Relaxed point defects in ScAlCO (P63mc)

Each is one defect in a periodic cell, named by the atoms that it adds and removes. Nearby atoms may have rearranged, and its site needn't be the most stable one. Unless it was free, the lattice is the bulk crystal's, which may come from another functional.

Sc in place of one C atom (Al18C17O18Sc19, charge +1), loosely relaxed in r2SCAN:
72
Lattice="9.7338 0 0 4.8669 8.4297 0 0 0 10.1772" pbc="T T T"
Sc 6.444 1.826 0.012
Sc 12.916 7.478 0.011
Sc 3.176 1.781 0.132
Sc 4.846 4.669 0.094
Sc 11.244 4.668 0.13
C 8.057 0.903 1.34
C 1.567 0.9 1.402
C 4.825 0.906 1.397
C 3.195 3.717 1.442
C 6.431 3.716 1.407
C 9.677 3.718 1.4
C 4.812 6.519 1.402
C 8.059 6.525 1.386
C 11.313 6.531 1.395
Al 8.068 2.769 2.15
Al 14.545 8.412 2.149
Al 4.824 2.784 2.218
Al 11.281 2.764 2.203
Al 6.458 5.601 2.2
Al 9.662 5.626 2.178
Al 12.933 5.595 2.216
Al 8.077 8.365 2.178
Al 11.31 8.404 2.177
O 8.053 2.799 3.942
O 14.569 8.379 3.942
O 6.501 0.011 3.969
O 4.831 2.78 4.001
O 11.31 2.774 4.005
O 6.463 5.602 3.977
O 12.936 5.602 4.001
O 9.726 5.676 3.956
O 8.147 8.397 3.958
Sc 1.626 0.814 4.894
Sc 9.63 3.814 4.875
Sc 4.886 0.898 5.021
Sc 4.884 6.542 5.044
Sc 11.335 6.591 5.031
Sc 8.158 0.958 5.087
Sc 3.216 3.729 5.072
Sc 6.49 3.764 5.051
Sc 8.096 6.55 5.147
C 6.549 1.83 6.439
C 12.97 7.557 6.438
C 4.797 4.639 6.529
C 8.061 4.685 6.462
C 11.393 4.651 6.549
C 6.467 7.443 6.465
C 9.722 7.483 6.494
C 3.241 1.921 6.555
Sc 10.833 2.512 7.115
Al 5.046 2.697 7.175
Al 12.972 5.822 7.173
Al 3.203 0.013 7.284
Al 8.103 2.828 7.297
Al 6.454 5.597 7.285
Al 9.722 5.57 7.283
Al 4.874 8.401 7.288
Al 11.346 8.424 7.268
Al 3.066 3.635 8.061
O 4.587 2.898 8.939
O 3.181 5.326 8.934
O 1.744 2.871 9.082
O 7.894 2.853 9.097
O 6.428 5.589 9.078
O 9.692 5.582 9.081
O 4.807 8.258 9.097
O 8.056 8.412 9.081
O 11.325 8.41 9.058
Sc 9.654 1.827 9.995
Sc 9.676 7.46 10.119
Sc 8.04 4.659 10.156
Sc 6.437 7.444 10.156

Sc in place of one C atom (Al18C17O18Sc19, charge +3, atomic moments summing to 1.4 μB), loosely relaxed in r2SCAN:
72
Lattice="9.7338 0 0 4.8669 8.4297 0 0 0 10.1772" pbc="T T T"
Sc 3.237 1.867 0.029
Sc 11.3 4.719 0.034
Sc 9.661 1.902 0.09
Sc 6.497 7.487 0.067
Sc 12.904 7.51 0.057
C 1.61 0.951 1.446
C 4.851 0.958 1.381
C 8.084 0.957 1.404
C 3.223 3.767 1.384
C 6.474 3.761 1.407
C 9.711 3.767 1.393
C 4.847 6.573 1.401
C 8.097 6.566 1.391
C 11.329 6.576 1.406
Al 6.457 0.033 2.193
Al 9.696 0.008 2.185
Al 4.858 2.828 2.178
Al 8.083 2.831 2.219
Al 11.336 2.846 2.177
Al 6.475 5.62 2.189
Al 9.701 5.632 2.196
Al 12.961 5.633 2.171
Al 8.134 8.425 2.174
O 6.495 0.042 3.995
O 9.699 0.017 3.981
O 4.852 2.813 3.976
O 8.144 2.798 4.023
O 11.344 2.854 3.972
O 6.49 5.637 3.985
O 9.721 5.606 3.993
O 12.964 5.646 3.962
O 8.195 8.39 3.964
Sc 1.697 0.92 4.738
Sc 3.27 3.784 4.932
Sc 4.872 6.557 4.95
Sc 6.502 3.75 5.037
Sc 11.319 6.598 5.004
Sc 4.893 0.947 5.065
Sc 8.097 0.933 5.076
Sc 9.74 3.777 5.095
Sc 8.128 6.542 5.067
C 11.335 4.793 6.429
C 3.16 1.882 6.512
C 6.457 1.888 6.469
C 4.842 4.718 6.472
C 8.116 4.693 6.463
C 6.446 7.527 6.525
C 9.723 7.511 6.465
C 12.939 7.494 6.469
Al 12.901 5.64 7.223
Al 6.47 0.022 7.294
Al 4.878 2.824 7.271
Al 8.03 2.851 7.306
Al 6.534 5.562 7.269
Al 9.712 5.657 7.288
Al 8.153 8.407 7.276
Sc 0.812 1.285 7.437
Al 2.149 3.289 7.41
Al 4.771 7.488 7.542
O 11.287 2.783 9.004
O 12.974 5.663 9.022
O 14.576 8.425 9.046
O 3.193 0.027 9.066
O 6.476 0.014 9.075
O 4.824 2.833 9.06
O 8.079 2.834 9.098
O 9.723 5.632 9.069
O 6.455 5.653 9.057
Sc 9.708 7.504 10.143
Sc 6.456 1.89 10.154
Sc 4.84 4.695 10.161
Sc 8.081 4.693 10.162

Sc in place of one C atom (Al18C17O18Sc19, charge +5), loosely relaxed in r2SCAN:
72
Lattice="9.7338 0 0 4.8669 8.4297 0 0 0 10.1772" pbc="T T T"
Sc 8.128 4.713 0
Sc 11.322 4.71 0.002
Sc 9.725 1.924 0.084
Sc 4.86 4.675 0.108
Sc 6.542 7.559 0.148
Sc 12.914 7.56 0.144
C 4.869 0.984 1.36
C 8.106 0.981 1.447
C 3.241 3.796 1.386
C 6.496 3.796 1.391
C 9.735 3.791 1.368
C 8.123 6.585 1.388
C 11.352 6.585 1.388
C 1.633 0.982 1.455
C 4.871 6.604 1.456
Al 3.307 0.042 2.169
Al 6.432 0.045 2.171
Al 9.733 0.044 2.237
Al 4.867 2.819 2.183
Al 8.097 2.863 2.178
Al 11.369 2.866 2.176
Al 6.496 5.662 2.214
Al 9.734 5.669 2.168
Al 12.974 5.662 2.211
O 3.317 0.017 3.968
O 6.433 0.019 3.974
O 4.865 2.834 3.98
O 8.125 2.855 3.982
O 11.348 2.865 3.978
O 9.739 5.65 3.972
O 6.503 5.683 4.009
O 12.965 5.683 4.007
O 9.734 0.123 4.056
Sc 1.767 0.973 4.81
Sc 7.979 0.97 4.836
Sc 3.271 3.797 4.959
Sc 6.473 3.794 4.957
Sc 9.733 3.833 4.98
Sc 8.152 6.596 5.03
Sc 11.317 6.596 5.011
Sc 4.872 0.961 5.115
Sc 4.873 6.622 5.064
C 8.179 4.693 6.409
C 11.288 4.697 6.414
C 3.222 1.906 6.455
C 6.504 1.911 6.456
C 4.864 4.789 6.526
C 6.429 7.536 6.545
C 9.736 7.53 6.478
C 13.063 7.543 6.564
Sc 9.78 0.558 7.214
Al 6.668 5.55 7.161
Al 12.797 5.559 7.157
Al 3.231 0.032 7.3
Al 6.518 0.033 7.304
Al 4.868 2.892 7.292
Al 7.978 2.949 7.274
Al 1.76 2.961 7.273
Al 9.734 5.67 7.275
Al 4.858 6.7 8.125
O 3.438 5.801 8.938
O 6.29 5.803 8.936
O 8.166 2.808 9.033
O 11.297 2.795 9.027
O 3.223 0.041 9.085
O 6.512 0.042 9.088
O 4.865 2.872 9.076
O 9.732 5.637 9.057
O 4.874 8.28 9.09
Sc 3.248 1.902 10.139
Sc 6.472 1.904 10.136
Sc 9.728 7.532 10.099

Sc in place of one C atom (Al18C17O18Sc19, charge -1), relaxed in r2SCAN:
72
Lattice="9.7338 0 0 4.8669 8.4297 0 0 0 10.1772" pbc="T T T"
Sc 3.235 1.855 0.008
Sc 6.483 1.851 0.012
Sc 8.115 4.678 0.031
Sc 11.335 4.674 0.018
Sc 6.494 7.485 0.025
Sc 9.726 7.487 0.001
Sc 12.955 7.489 0.017
Sc 9.745 1.87 0.303
C 4.871 0.928 1.401
C 3.248 3.74 1.405
C 6.492 3.736 1.411
C 9.733 3.751 1.449
C 4.867 6.563 1.407
C 8.119 6.555 1.402
C 11.356 6.554 1.401
C 1.632 0.924 1.458
C 8.104 0.926 1.458
Al 3.25 0 2.219
Al 4.867 2.803 2.164
Al 3.245 5.616 2.164
Al 6.488 5.617 2.174
Al 9.738 5.62 2.221
Al 11.358 8.427 2.22
Al 1.648 2.818 2.258
Al 8.09 2.813 2.263
Al 4.865 8.405 2.268
O 4.859 2.807 3.938
O 3.246 5.607 3.937
O 6.483 5.613 3.947
O 3.238 0.014 3.994
O 6.5 0.004 3.997
O 9.735 0.008 4.044
O 8.121 2.8 4.041
O 11.348 2.8 4.036
O 9.742 5.591 3.995
Sc 3.28 3.776 4.975
Sc 6.459 3.767 4.98
Sc 4.863 6.529 5.003
Sc 4.886 0.925 5.067
Sc 8.127 6.575 5.07
Sc 11.36 6.589 5.073
Sc 1.618 0.942 5.221
Sc 9.736 3.755 5.212
Sc 8.161 0.968 5.251
C 3.319 1.85 6.488
C 6.402 1.872 6.467
C 4.863 4.679 6.455
C 8.09 4.776 6.474
C 11.369 4.764 6.492
C 6.552 7.424 6.464
C 12.935 7.416 6.461
C 9.743 7.502 6.511
Al 4.861 2.816 7.268
Al 2.026 3.045 7.257
Al 7.678 3.074 7.257
Al 3.248 5.615 7.27
Al 6.487 5.622 7.268
Al 9.732 5.65 7.295
Al 4.877 7.937 7.261
Al 8.131 8.415 7.289
Al 11.352 8.426 7.284
Sc 9.711 1.874 7.97
O 0.024 0.01 9.02
O 8.123 2.831 9.014
O 11.322 2.799 9.017
O 3.23 0.004 9.072
O 6.506 0.013 9.068
O 4.869 2.825 9.068
O 3.251 5.625 9.07
O 6.495 5.628 9.073
O 9.728 5.616 9.078
Sc 4.859 4.672 10.155

Sc in place of one C atom (Al18C17O18Sc19, charge +2, atomic moments summing to 0.6 μB), loosely relaxed in r2SCAN:
72
Lattice="9.7338 0 0 4.8669 8.4297 0 0 0 10.1772" pbc="T T T"
Sc 12.925 7.479 0.002
Sc 3.188 1.78 0.133
Sc 4.847 4.669 0.093
Sc 11.249 4.676 0.133
C 8.067 0.91 1.341
C 1.574 0.905 1.404
C 4.835 0.912 1.388
C 3.199 3.719 1.443
C 6.439 3.716 1.39
C 9.684 3.72 1.407
C 4.816 6.525 1.393
C 8.065 6.528 1.376
C 11.32 6.539 1.389
Al 4.828 2.784 2.215
Al 8.066 2.78 2.161
Al 11.294 2.772 2.218
Al 6.464 5.604 2.19
Al 9.664 5.631 2.179
Al 12.936 5.597 2.215
Al 8.085 8.364 2.177
Al 11.316 8.407 2.176
Al 14.554 8.404 2.163
O 6.502 0.013 3.971
O 4.831 2.778 4
O 8.064 2.793 3.954
O 11.291 2.767 4.015
O 6.458 5.6 3.968
O 12.932 5.602 4
O 9.721 5.671 3.959
O 8.145 8.399 3.958
O 14.569 8.399 3.957
Sc 1.643 0.805 4.904
Sc 9.629 3.83 4.888
Sc 4.88 0.895 5.016
Sc 6.474 3.767 5.032
Sc 4.874 6.534 5.032
Sc 11.328 6.59 5.026
Sc 8.131 0.946 5.079
Sc 3.203 3.724 5.069
Sc 8.091 6.547 5.142
C 6.535 1.825 6.437
C 12.96 7.551 6.435
C 4.787 4.634 6.526
C 8.049 4.692 6.456
C 6.464 7.434 6.458
C 9.717 7.481 6.491
C 3.219 1.919 6.559
C 11.38 4.635 6.554
Sc 10.821 2.509 7.15
Al 5.033 2.693 7.17
Al 12.961 5.815 7.171
Al 3.201 0.006 7.285
Al 8.061 2.848 7.268
Al 6.443 5.592 7.282
Al 9.716 5.576 7.285
Al 4.872 8.36 7.276
Al 11.337 8.418 7.271
Al 3.066 3.637 8.062
O 4.589 2.895 8.94
O 3.18 5.33 8.938
O 7.988 2.823 9.082
O 1.735 2.871 9.091
O 6.426 5.584 9.078
O 9.695 5.581 9.082
O 4.817 8.315 9.087
O 8.058 8.412 9.082
O 11.331 8.413 9.061
Sc 9.664 1.826 10.1
Sc 8.051 4.66 10.142
Sc 6.442 7.447 10.143
Sc 9.681 7.462 10.111
Sc 6.454 1.832 10.174

Sc in place of one C atom (Al18C17O18Sc19, charge +4, atomic moments summing to 0.7 μB), loosely relaxed in r2SCAN:
72
Lattice="9.7338 0 0 4.8669 8.4297 0 0 0 10.1772" pbc="T T T"
Sc 9.723 1.921 0.076
Sc 4.86 4.683 0.098
Sc 6.539 7.563 0.146
Sc 12.917 7.562 0.143
C 1.631 0.984 1.439
C 4.869 0.984 1.359
C 8.107 0.983 1.44
C 3.238 3.797 1.376
C 6.496 3.799 1.383
C 9.736 3.789 1.363
C 8.123 6.586 1.385
C 11.351 6.584 1.383
C 4.869 6.608 1.46
Al 3.3 0.046 2.177
Al 6.436 0.047 2.173
Al 9.735 0.052 2.25
Al 4.867 2.823 2.176
Al 8.097 2.862 2.181
Al 11.37 2.859 2.185
Al 6.496 5.663 2.214
Al 9.734 5.667 2.171
Al 12.972 5.661 2.211
O 3.317 0.008 3.964
O 6.443 0.011 3.97
O 4.869 2.845 3.967
O 8.12 2.856 3.981
O 11.355 2.86 3.981
O 9.747 5.642 3.968
O 6.501 5.678 4.003
O 12.967 5.676 4.002
O 9.728 0.129 4.061
Sc 1.768 0.97 4.899
Sc 7.968 0.98 4.878
Sc 3.276 3.787 4.969
Sc 6.472 3.793 4.979
Sc 9.734 3.818 5.006
Sc 8.144 6.601 5.038
Sc 11.315 6.593 5.013
Sc 4.865 0.97 5.118
Sc 4.874 6.632 5.067
C 6.478 1.919 6.446
C 8.174 4.692 6.412
C 11.291 4.684 6.423
C 3.282 1.919 6.452
C 4.868 4.795 6.529
C 6.443 7.531 6.532
C 9.74 7.522 6.482
C 13.047 7.529 6.556
Sc 9.74 0.601 7.21
Al 1.757 2.907 7.241
Al 6.668 5.554 7.166
Al 12.8 5.551 7.161
Al 3.233 0.037 7.292
Al 6.512 0.034 7.295
Al 4.875 2.89 7.287
Al 7.998 2.916 7.255
Al 9.736 5.66 7.272
Al 4.862 6.732 8.098
O 3.449 5.811 8.938
O 6.285 5.814 8.939
O 8.149 2.819 9.038
O 11.298 2.788 9.015
O 3.225 0.041 9.082
O 6.511 0.045 9.084
O 4.869 2.877 9.077
O 9.731 5.637 9.056
O 4.872 8.287 9.102
Sc 3.244 1.902 10.132
Sc 6.474 1.906 10.13
Sc 9.727 7.533 10.103
Sc 8.127 4.709 10.172
Sc 11.319 4.704 10.172

Al in place of one O atom (Al19C18O17Sc18, charge +3), loosely relaxed in r2SCAN:
72
Lattice="9.7338 0 0 4.8669 8.4297 0 0 0 10.1772" pbc="T T T"
Sc 12.983 7.496 0.032
Sc 8.103 4.683 0.051
C 1.671 0.969 1.379
C 4.809 0.971 1.356
C 3.245 3.684 1.355
C 6.485 3.749 1.408
C 9.737 3.746 1.413
C 8.109 6.564 1.416
C 8.101 0.893 1.495
C 4.822 6.576 1.494
C 11.396 6.582 1.482
Al 6.302 0.098 2.103
Al 3.233 5.413 2.102
Al 3.248 0.001 2.201
Al 0.176 0.11 2.169
Al 4.866 2.813 2.191
Al 8.106 2.806 2.227
Al 11.356 2.817 2.198
Al 6.479 5.622 2.23
Al 9.741 5.627 2.227
Al 12.999 7.508 3.182
O 12.963 5.797 3.908
O 11.497 8.334 3.909
O 3.266 0.02 3.998
O 1.65 2.823 3.995
O 4.86 2.81 3.993
O 8.107 2.806 4.021
O 6.481 5.623 4.024
O 9.742 5.626 4.02
Sc 1.705 0.989 5.13
Sc 4.88 0.956 5.099
Sc 3.259 3.754 5.098
Sc 6.509 3.762 5.062
Sc 9.74 3.756 5.064
Sc 8.12 6.565 5.065
Sc 8.103 1.034 5.236
Sc 4.94 6.511 5.233
Sc 11.286 6.523 5.246
C 3.252 1.879 6.47
C 6.488 1.87 6.502
C 9.744 1.875 6.488
C 4.865 4.689 6.501
C 8.109 4.683 6.504
C 11.356 4.68 6.51
C 6.495 7.504 6.486
C 9.731 7.498 6.513
C 12.979 7.496 6.501
Al 0.011 0.009 7.306
Al 6.487 0.002 7.327
Al 4.881 2.822 7.286
Al 11.35 2.824 7.295
Al 8.118 2.851 7.317
Al 6.526 5.611 7.317
Al 9.701 5.603 7.315
Al 12.976 5.622 7.323
Al 8.119 8.421 7.298
O 6.49 0.003 9.11
O 9.733 0.003 9.101
O 4.874 2.815 9.07
O 8.113 2.807 9.102
O 11.34 2.809 9.078
O 6.485 5.628 9.102
O 9.733 5.621 9.101
O 12.976 5.625 9.105
O 8.099 8.42 9.081
Sc 3.235 1.869 10.14
Sc 6.476 1.897 10.124
Sc 9.727 1.886 10.149
Sc 4.877 4.663 10.123
Sc 11.326 4.664 10.13
Sc 9.698 7.479 10.13
Sc 6.491 7.483 10.155

Al in place of one O atom (Al19C18O17Sc18, charge +5), loosely relaxed in r2SCAN:
72
Lattice="9.7338 0 0 4.8669 8.4297 0 0 0 10.1772" pbc="T T T"
Sc 8.109 4.687 0.04
C 1.678 0.971 1.345
C 4.789 0.988 1.335
C 3.247 3.66 1.336
C 6.482 3.745 1.405
C 9.736 3.739 1.401
C 8.106 6.567 1.401
C 11.415 6.596 1.519
C 8.115 0.83 1.688
C 4.78 6.609 1.679
Al 0.179 0.103 2.003
Al 6.218 0.14 2.15
Al 4.864 2.812 2.201
Al 11.346 2.805 2.196
Al 3.223 5.322 2.15
Al 9.737 5.624 2.236
Al 8.099 8.428 2.197
Al 8.113 2.823 2.252
Al 6.5 5.62 2.251
Al 12.866 7.433 2.922
O 12.954 5.81 3.919
O 11.504 8.321 3.921
O 3.266 0.029 3.994
O 1.655 2.818 3.992
O 4.859 2.81 3.995
O 8.106 2.826 4.04
O 6.5 5.615 4.039
O 9.741 5.626 4.025
Sc 4.873 0.948 5.096
Sc 3.252 3.755 5.095
Sc 6.512 3.766 5.073
Sc 9.741 3.762 5.076
Sc 8.125 6.562 5.078
Sc 1.744 1.015 5.169
Sc 8.047 1.053 5.237
Sc 4.93 6.45 5.235
Sc 11.3 6.529 5.237
C 3.263 1.887 6.485
C 6.497 1.876 6.509
C 9.744 1.872 6.481
C 4.869 4.692 6.506
C 8.117 4.688 6.526
C 11.367 4.689 6.524
C 6.492 7.505 6.481
C 9.743 7.505 6.525
C 12.996 7.505 6.481
Al 0.014 0.012 7.292
Al 6.488 0.01 7.326
Al 4.886 2.826 7.281
Al 11.352 2.838 7.287
Al 8.126 2.854 7.321
Al 3.249 5.618 7.323
Al 6.531 5.613 7.319
Al 9.714 5.612 7.324
Al 8.131 8.418 7.289
O 6.529 0.018 9.129
O 4.891 2.83 9.074
O 8.107 2.781 9.118
O 11.345 2.819 9.075
O 3.276 5.649 9.126
O 6.458 5.634 9.116
O 9.748 5.63 9.118
O 8.112 8.42 9.076
O 14.589 8.426 9.112
Sc 3.239 1.872 10.118
Sc 6.446 1.926 10.118
Sc 9.763 1.933 10.073
Sc 4.886 4.629 10.124
Sc 11.325 4.666 10.135
Sc 6.554 7.491 10.074
Sc 9.702 7.475 10.135
Sc 12.948 7.476 10.121

Al in place of one O atom (Al19C18O17Sc18, charge -1, atomic moments summing to 1.1 μB), relaxed in r2SCAN:
72
Lattice="9.7338 0 0 4.8669 8.4297 0 0 0 10.1772" pbc="T T T"
Sc 3.257 1.875 0.004
Sc 6.468 1.873 0.009
Sc 8.107 4.671 0.065
Sc 11.348 4.673 0.059
Sc 9.73 7.483 0.063
C 1.657 0.95 1.231
C 8.09 0.952 1.241
C 4.875 6.501 1.228
C 4.872 0.938 1.432
C 3.249 3.741 1.428
C 6.494 3.741 1.424
C 9.739 3.731 1.435
C 8.104 6.562 1.432
C 11.373 6.561 1.436
Al 4.876 8.402 1.708
Al 3.21 0.011 2.204
Al 6.53 0.01 2.206
Al 1.618 2.768 2.202
Al 4.87 2.81 2.222
Al 8.122 2.768 2.203
Al 3.278 5.638 2.198
Al 6.462 5.638 2.197
Al 9.737 5.616 2.226
Al 9.723 0.058 3.903
O 3.273 0.047 4.002
O 6.455 0.045 4.003
O 1.682 2.813 4
O 4.867 2.811 4.018
O 8.054 2.819 3.997
O 3.268 5.571 3.996
O 6.473 5.573 3.991
O 9.735 5.618 4.006
Sc 4.875 0.945 5.092
Sc 9.737 3.716 5.068
Sc 3.251 3.757 5.095
Sc 6.496 3.756 5.1
Sc 8.093 6.575 5.074
Sc 11.383 6.576 5.07
Sc 4.871 6.424 5.242
Sc 1.77 1.018 5.275
Sc 7.974 1.018 5.297
C 8.114 4.687 6.471
C 11.349 4.692 6.471
C 9.736 7.48 6.472
C 3.274 1.891 6.583
C 6.456 1.891 6.587
C 9.732 1.937 6.611
C 4.863 4.662 6.577
C 6.541 7.468 6.593
C 12.932 7.472 6.598
Al 0.006 0.003 7.239
Al 4.866 2.818 7.345
Al 8.11 2.872 7.328
Al 11.355 2.874 7.325
Al 6.531 5.595 7.314
Al 9.734 5.618 7.287
Al 12.935 5.598 7.314
Al 8.167 8.402 7.322
Al 11.304 8.401 7.325
O 4.87 8.422 9.043
O 4.875 2.807 9.111
O 8.076 2.882 9.097
O 11.395 2.884 9.095
O 6.538 5.549 9.085
O 9.738 5.619 9.09
O 12.932 5.552 9.088
O 8.199 8.421 9.093
O 11.277 8.417 9.096
Sc 9.73 1.908 10.027
Sc 6.534 7.456 10.018
Sc 12.93 7.458 10.022
Sc 4.861 4.659 10.168

Al in place of one O atom (Al19C18O17Sc18, charge -3), loosely relaxed in r2SCAN:
72
Lattice="9.7338 0 0 4.8669 8.4297 0 0 0 10.1772" pbc="T T T"
Sc 6.475 1.88 0.013
Sc 8.11 4.675 0.067
Sc 11.356 4.682 0.058
Sc 9.74 7.492 0.066
C 1.68 0.97 1.192
C 8.11 0.959 1.232
C 4.885 6.527 1.23
C 4.882 0.947 1.416
C 3.26 3.749 1.412
C 6.499 3.747 1.412
C 9.745 3.737 1.434
C 8.109 6.57 1.433
C 11.381 6.568 1.442
Al 0.057 0.017 1.745
Al 3.214 0.024 2.196
Al 6.546 0.017 2.21
Al 1.627 2.773 2.191
Al 4.874 2.815 2.231
Al 8.13 2.77 2.206
Al 3.289 5.65 2.203
Al 6.465 5.65 2.204
Al 9.742 5.622 2.229
Al 14.511 8.404 3.932
O 3.308 0.079 3.975
O 6.365 0.066 3.985
O 1.719 2.836 3.974
O 4.861 2.809 4.021
O 8.005 2.853 3.982
O 3.255 5.483 3.983
O 6.477 5.499 3.976
O 9.733 5.616 3.998
Sc 11.425 6.601 5.041
Sc 4.866 0.945 5.135
Sc 3.245 3.739 5.139
Sc 9.731 3.681 5.058
Sc 8.058 6.586 5.069
Sc 1.733 0.991 5.175
Sc 6.488 3.747 5.156
Sc 4.856 6.397 5.234
Sc 7.963 1.006 5.275
C 8.114 4.684 6.488
C 11.345 4.69 6.476
C 9.735 7.476 6.474
C 3.256 1.879 6.606
C 6.447 1.89 6.62
C 9.721 1.937 6.631
C 4.858 4.649 6.622
C 6.544 7.453 6.621
C 12.926 7.465 6.661
Al 4.876 8.428 7.216
Al 8.102 2.862 7.325
Al 11.351 2.852 7.307
Al 6.525 5.591 7.318
Al 9.734 5.618 7.271
Al 12.93 5.593 7.326
Al 8.15 8.407 7.307
Al 11.303 8.397 7.331
Al 4.851 2.806 7.355
O 4.885 8.428 9.032
O 4.886 2.815 9.119
O 8.08 2.898 9.099
O 11.399 2.906 9.085
O 12.936 5.549 9.105
O 6.545 5.55 9.094
O 9.745 5.625 9.088
O 8.216 8.42 9.088
O 11.273 8.42 9.109
Sc 9.74 1.908 9.999
Sc 6.538 7.47 10.001
Sc 12.955 7.476 10.015
Sc 3.267 1.884 10.162
Sc 4.868 4.666 10.174

Al in place of one O atom (Al19C18O17Sc18, charge +4, atomic moments summing to 0.4 μB), loosely relaxed in r2SCAN:
72
Lattice="9.7338 0 0 4.8669 8.4297 0 0 0 10.1772" pbc="T T T"
Sc 8.108 4.685 0.044
C 4.795 0.981 1.342
C 3.245 3.668 1.342
C 1.674 0.97 1.363
C 6.484 3.747 1.408
C 9.738 3.745 1.406
C 8.109 6.566 1.407
C 11.414 6.594 1.516
C 8.11 0.855 1.592
C 4.798 6.598 1.589
Al 0.182 0.11 2.095
Al 6.251 0.125 2.124
Al 3.232 5.358 2.124
Al 3.239 0.001 2.2
Al 4.864 2.812 2.196
Al 8.112 2.813 2.241
Al 11.351 2.81 2.198
Al 6.491 5.623 2.242
Al 9.742 5.628 2.235
Al 12.915 7.462 3.01
O 12.963 5.802 3.912
O 11.501 8.33 3.911
O 3.269 0.025 3.996
O 1.654 2.822 3.993
O 4.86 2.81 3.992
O 8.108 2.814 4.03
O 6.49 5.62 4.032
O 9.74 5.626 4.025
Sc 1.723 1.001 5.149
Sc 4.879 0.953 5.1
Sc 3.257 3.758 5.098
Sc 6.512 3.764 5.069
Sc 9.74 3.758 5.073
Sc 8.121 6.564 5.073
Sc 8.077 1.035 5.23
Sc 4.93 6.488 5.229
Sc 11.297 6.53 5.24
C 3.256 1.882 6.48
C 6.494 1.873 6.504
C 9.744 1.872 6.484
C 4.868 4.692 6.503
C 8.112 4.686 6.518
C 11.363 4.685 6.517
C 6.493 7.506 6.483
C 9.738 7.501 6.52
C 12.986 7.5 6.494
Al 0.01 0.009 7.298
Al 6.49 0.006 7.326
Al 4.884 2.824 7.285
Al 8.124 2.849 7.319
Al 11.35 2.831 7.292
Al 3.247 5.623 7.323
Al 6.526 5.616 7.318
Al 9.708 5.608 7.319
Al 8.124 8.418 7.295
O 6.511 0.01 9.121
O 4.885 2.823 9.075
O 8.111 2.791 9.113
O 11.337 2.812 9.079
O 3.26 5.64 9.118
O 6.47 5.634 9.111
O 9.743 5.627 9.11
O 8.101 8.416 9.082
O 14.593 8.428 9.106
Sc 3.236 1.871 10.127
Sc 6.463 1.911 10.124
Sc 9.744 1.906 10.116
Sc 4.883 4.646 10.124
Sc 11.326 4.662 10.13
Sc 6.518 7.488 10.119
Sc 9.698 7.478 10.13
Sc 12.963 7.485 10.163

Al in place of one O atom (Al19C18O17Sc18, charge -2, atomic moments summing to 0.5 μB), loosely relaxed in r2SCAN:
72
Lattice="9.7338 0 0 4.8669 8.4297 0 0 0 10.1772" pbc="T T T"
Sc 3.256 1.879 0.009
Sc 6.464 1.875 0.005
Sc 8.102 4.669 0.065
Sc 11.345 4.674 0.06
Sc 9.728 7.481 0.065
C 1.651 0.947 1.22
C 8.08 0.948 1.233
C 4.867 6.507 1.234
C 4.871 0.938 1.427
C 3.249 3.743 1.421
C 6.489 3.743 1.411
C 9.736 3.728 1.433
C 8.099 6.562 1.433
C 11.368 6.56 1.438
Al 4.865 8.412 1.734
Al 3.206 0.011 2.204
Al 6.526 0.01 2.207
Al 1.614 2.765 2.199
Al 4.87 2.812 2.227
Al 8.119 2.763 2.197
Al 3.275 5.638 2.202
Al 6.455 5.639 2.199
Al 9.731 5.614 2.228
Al 0.055 0.097 3.929
O 6.458 0.038 3.999
O 3.305 0.059 3.99
O 4.864 2.809 4.019
O 1.729 2.851 3.981
O 8.007 2.851 3.977
O 6.469 5.539 3.984
O 3.267 5.576 3.997
O 9.726 5.607 4.002
Sc 9.738 3.665 5.049
Sc 4.873 0.945 5.111
Sc 3.25 3.748 5.114
Sc 6.504 3.753 5.13
Sc 8.068 6.587 5.069
Sc 11.369 6.566 5.078
Sc 4.859 6.437 5.216
Sc 1.755 1.008 5.263
Sc 7.995 0.999 5.251
C 8.115 4.685 6.484
C 11.347 4.689 6.475
C 9.735 7.476 6.473
C 3.287 1.898 6.593
C 6.472 1.888 6.585
C 9.738 1.936 6.647
C 4.871 4.676 6.587
C 6.552 7.468 6.63
C 12.933 7.468 6.599
Al 4.873 8.425 7.23
Al 4.88 2.824 7.344
Al 8.114 2.865 7.326
Al 11.362 2.87 7.326
Al 6.534 5.6 7.32
Al 9.727 5.609 7.279
Al 12.936 5.597 7.313
Al 8.169 8.408 7.325
Al 11.31 8.402 7.319
O 4.86 8.414 9.04
O 4.874 2.809 9.109
O 8.07 2.887 9.098
O 11.402 2.893 9.098
O 6.536 5.548 9.093
O 9.736 5.619 9.088
O 12.928 5.555 9.088
O 8.208 8.423 9.1
O 11.272 8.409 9.092
Sc 9.73 1.901 10.007
Sc 6.529 7.461 10.012
Sc 12.926 7.459 10.027
Sc 4.858 4.66 10.167
